Relaxed surfaces of FeGa3 (P42/mnm)

Miller indices refer to the conventional cell with roughly a = 6.3 Å, c = 6.6 Å. A slab's termination, or an adsorbate's site, needn't be the most stable one. Unless it was free, the lattice is the bulk crystal's, which may come from another functional.

A (111) slab (16 Fe and 48 Ga atoms), relaxed in RPBE with the first 36 atoms held:
64
Lattice="8.9392 0 0 0 16.0033 0 0 0 21.5546" pbc="T T F"
Ga 2.291 1.492 5.921
Ga 6.649 1.492 5.921
Ga 4.47 2.81 6.127
Ga 0 10.145 6.118
Ga 1.442 6.967 6.825
Ga 7.498 6.967 6.825
Ga 2.988 14.755 6.814
Ga 5.951 14.755 6.814
Fe 4.47 12.879 7.02
Fe 0 4.975 7.05
Ga 4.47 10.423 7.108
Ga 0 2.44 7.185
Ga 2.235 4.259 7.452
Ga 6.704 4.259 7.452
Ga 2.198 12.164 7.478
Ga 6.741 12.164 7.478
Fe 1.307 0.245 7.688
Fe 7.632 0.245 7.688
Ga 4.47 6.108 7.696
Fe 3.272 8.251 7.742
Fe 5.667 8.251 7.742
Ga 0 14.13 7.716
Fe 4.47 3.791 8.366
Fe 0 11.792 8.366
Ga 3.076 1.705 8.649
Ga 5.863 1.705 8.649
Ga 1.393 9.706 8.649
Ga 7.546 9.706 8.649
Ga 0 5.236 9.347
Ga 4.47 13.237 9.347
Ga 2.235 7.009 9.527
Ga 6.704 7.009 9.527
Ga 2.235 15.011 9.527
Ga 6.704 15.011 9.527
Ga 0 0.781 9.707
Ga 4.47 8.783 9.707
Ga 3.017 4.329 10.312
Ga 5.922 4.329 10.312
Ga 1.504 12.381 10.294
Ga 7.435 12.381 10.294
Fe 4.47 2.248 10.71
Fe 0 10.372 10.772
Ga 0 7.962 11.336
Fe 3.291 13.797 11.313
Fe 5.648 13.797 11.313
Fe 1.29 5.814 11.356
Fe 7.65 5.814 11.356
Ga 4.47 15.947 11.362
Ga 2.234 1.775 11.603
Ga 6.705 1.775 11.603
Ga 2.205 9.917 11.594
Ga 6.734 9.917 11.594
Ga 0 3.597 11.876
Fe 0 1.066 12.002
Fe 4.47 9.17 12.032
Ga 4.47 11.632 11.969
Ga 2.98 7.305 12.233
Ga 5.959 7.305 12.233
Ga 1.43 15.059 12.246
Ga 7.509 15.059 12.246
Ga 0 12.114 12.675
Ga 4.47 3.265 12.901
Ga 2.298 4.565 13.099
Ga 6.642 4.565 13.099

A (111) slab with O added as an adsorbate (16 Fe, 48 Ga and 1 O atoms), relaxed in RPBE with the first 36 atoms held:
65
Lattice="8.9392 0 0 0 16.0033 0 0 0 21.5546" pbc="T T F"
Ga 2.291 1.492 5.921
Ga 6.649 1.492 5.921
Ga 4.47 2.81 6.127
Ga 0 10.145 6.118
Ga 1.442 6.967 6.825
Ga 7.498 6.967 6.825
Ga 2.988 14.755 6.814
Ga 5.951 14.755 6.814
Fe 4.47 12.879 7.02
Fe 0 4.975 7.05
Ga 4.47 10.423 7.108
Ga 0 2.44 7.185
Ga 2.235 4.259 7.452
Ga 6.704 4.259 7.452
Ga 2.198 12.164 7.478
Ga 6.741 12.164 7.478
Fe 1.307 0.245 7.688
Fe 7.632 0.245 7.688
Ga 4.47 6.108 7.696
Fe 3.272 8.251 7.742
Fe 5.667 8.251 7.742
Ga 0 14.13 7.716
Fe 4.47 3.791 8.366
Fe 0 11.792 8.366
Ga 3.076 1.705 8.649
Ga 5.863 1.705 8.649
Ga 1.393 9.706 8.649
Ga 7.546 9.706 8.649
Ga 0 5.236 9.347
Ga 4.47 13.237 9.347
Ga 2.235 7.009 9.527
Ga 6.704 7.009 9.527
Ga 2.235 15.011 9.527
Ga 6.704 15.011 9.527
Ga 0 0.781 9.707
Ga 4.47 8.783 9.707
Ga 3.018 4.327 10.313
Ga 5.921 4.327 10.313
Ga 1.536 12.396 10.262
Ga 7.404 12.396 10.262
Fe 4.47 2.247 10.71
Fe 0 10.393 10.837
Ga 0 7.957 11.35
Fe 3.312 13.8 11.292
Fe 5.628 13.8 11.292
Fe 1.294 5.816 11.354
Fe 7.645 5.816 11.354
Ga 4.47 15.945 11.362
Ga 2.231 1.759 11.605
Ga 6.708 1.759 11.605
Ga 2.228 9.9 11.588
Ga 6.711 9.9 11.588
Ga 0 3.6 11.859
Fe 0 1.077 12.001
Fe 4.47 9.163 12.035
Ga 4.47 11.644 12.009
Ga 2.992 7.29 12.236
Ga 5.947 7.29 12.236
Ga 1.41 14.986 12.314
Ga 7.529 14.986 12.314
Ga 0 11.964 12.566
Ga 4.47 3.257 12.9
Ga 2.293 4.553 13.095
Ga 6.646 4.553 13.095
O 0 13.714 13.195

A (111) slab with O added as an adsorbate (16 Fe, 48 Ga and 1 O atoms), relaxed in RPBE with the first 36 atoms held:
65
Lattice="8.9392 0 0 0 16.0033 0 0 0 21.5546" pbc="T T F"
Ga 2.291 1.492 5.921
Ga 6.649 1.492 5.921
Ga 4.47 2.81 6.127
Ga 0 10.145 6.118
Ga 1.442 6.967 6.825
Ga 7.498 6.967 6.825
Ga 2.988 14.755 6.814
Ga 5.951 14.755 6.814
Fe 4.47 12.879 7.02
Fe 0 4.975 7.05
Ga 4.47 10.423 7.108
Ga 0 2.44 7.185
Ga 2.235 4.259 7.452
Ga 6.704 4.259 7.452
Ga 2.198 12.164 7.478
Ga 6.741 12.164 7.478
Fe 1.307 0.245 7.688
Fe 7.632 0.245 7.688
Ga 4.47 6.108 7.696
Fe 3.272 8.251 7.742
Fe 5.667 8.251 7.742
Ga 0 14.13 7.716
Fe 4.47 3.791 8.366
Fe 0 11.792 8.366
Ga 3.076 1.705 8.649
Ga 5.863 1.705 8.649
Ga 1.393 9.706 8.649
Ga 7.546 9.706 8.649
Ga 0 5.236 9.347
Ga 4.47 13.237 9.347
Ga 2.235 7.009 9.527
Ga 6.704 7.009 9.527
Ga 2.235 15.011 9.527
Ga 6.704 15.011 9.527
Ga 0 0.781 9.707
Ga 4.47 8.783 9.707
Ga 3.029 4.339 10.314
Ga 1.505 12.378 10.29
Ga 7.434 12.379 10.292
Ga 5.909 4.314 10.354
Fe 4.475 2.25 10.739
Fe 0 10.369 10.77
Fe 1.32 5.811 11.346
Ga 0 7.945 11.332
Fe 3.288 13.795 11.313
Fe 5.648 13.796 11.311
Fe 7.618 5.8 11.371
Ga 4.47 15.942 11.373
Ga 2.215 1.739 11.534
Ga 6.711 1.761 11.564
Ga 2.201 9.909 11.587
Ga 6.736 9.927 11.599
Ga 0.004 3.603 11.829
Fe 8.937 1.069 11.997
Fe 4.466 9.18 12.03
Ga 4.468 11.633 11.956
Ga 2.992 7.3 12.23
Ga 5.959 7.336 12.212
Ga 1.421 15.045 12.249
Ga 7.508 15.057 12.246
Ga 0.005 12.117 12.666
Ga 4.396 3.118 12.975
Ga 2.262 4.527 13.093
Ga 6.81 4.733 13.216
O 5.656 3.75 14.205

A (111) slab with CO added as an adsorbate (1 C, 16 Fe, 48 Ga and 1 O atoms), relaxed in RPBE with the first 36 atoms held:
66
Lattice="8.9392 0 0 0 16.0033 0 0 0 21.5546" pbc="T T F"
Ga 2.291 1.492 5.921
Ga 6.649 1.492 5.921
Ga 4.47 2.81 6.127
Ga 0 10.145 6.118
Ga 1.442 6.967 6.825
Ga 7.498 6.967 6.825
Ga 2.988 14.755 6.814
Ga 5.951 14.755 6.814
Fe 4.47 12.879 7.02
Fe 0 4.975 7.05
Ga 4.47 10.423 7.108
Ga 0 2.44 7.185
Ga 2.235 4.259 7.452
Ga 6.704 4.259 7.452
Ga 2.198 12.164 7.478
Ga 6.741 12.164 7.478
Fe 1.307 0.245 7.688
Fe 7.632 0.245 7.688
Ga 4.47 6.108 7.696
Fe 3.272 8.251 7.742
Fe 5.667 8.251 7.742
Ga 0 14.13 7.716
Fe 4.47 3.791 8.366
Fe 0 11.792 8.366
Ga 3.076 1.705 8.649
Ga 5.863 1.705 8.649
Ga 1.393 9.706 8.649
Ga 7.546 9.706 8.649
Ga 0 5.236 9.347
Ga 4.47 13.237 9.347
Ga 2.235 7.009 9.527
Ga 6.704 7.009 9.527
Ga 2.235 15.011 9.527
Ga 6.704 15.011 9.527
Ga 0 0.781 9.707
Ga 4.47 8.783 9.707
Ga 3.019 4.327 10.313
Ga 5.92 4.327 10.313
Ga 1.504 12.377 10.296
Ga 7.436 12.377 10.297
Fe 4.469 2.245 10.709
Fe 0.001 10.366 10.776
Fe 3.298 13.796 11.309
Fe 5.641 13.796 11.309
Fe 1.315 5.824 11.365
Fe 7.624 5.824 11.365
Ga 0 7.957 11.378
Ga 4.469 15.948 11.369
Ga 2.234 1.775 11.605
Ga 6.705 1.775 11.604
Ga 2.195 9.931 11.608
Ga 6.746 9.931 11.607
Ga 0 3.609 11.839
Fe 0 1.071 12.001
Ga 4.47 11.661 12
Ga 2.968 7.313 12.214
Ga 5.972 7.313 12.214
Fe 4.471 9.191 12.201
Ga 1.435 15.055 12.255
Ga 7.504 15.054 12.255
Ga 0 12.165 12.704
Ga 4.469 3.253 12.903
Ga 2.285 4.54 13.106
Ga 6.652 4.54 13.105
C 4.47 9.424 13.96
O 4.47 9.556 15.124
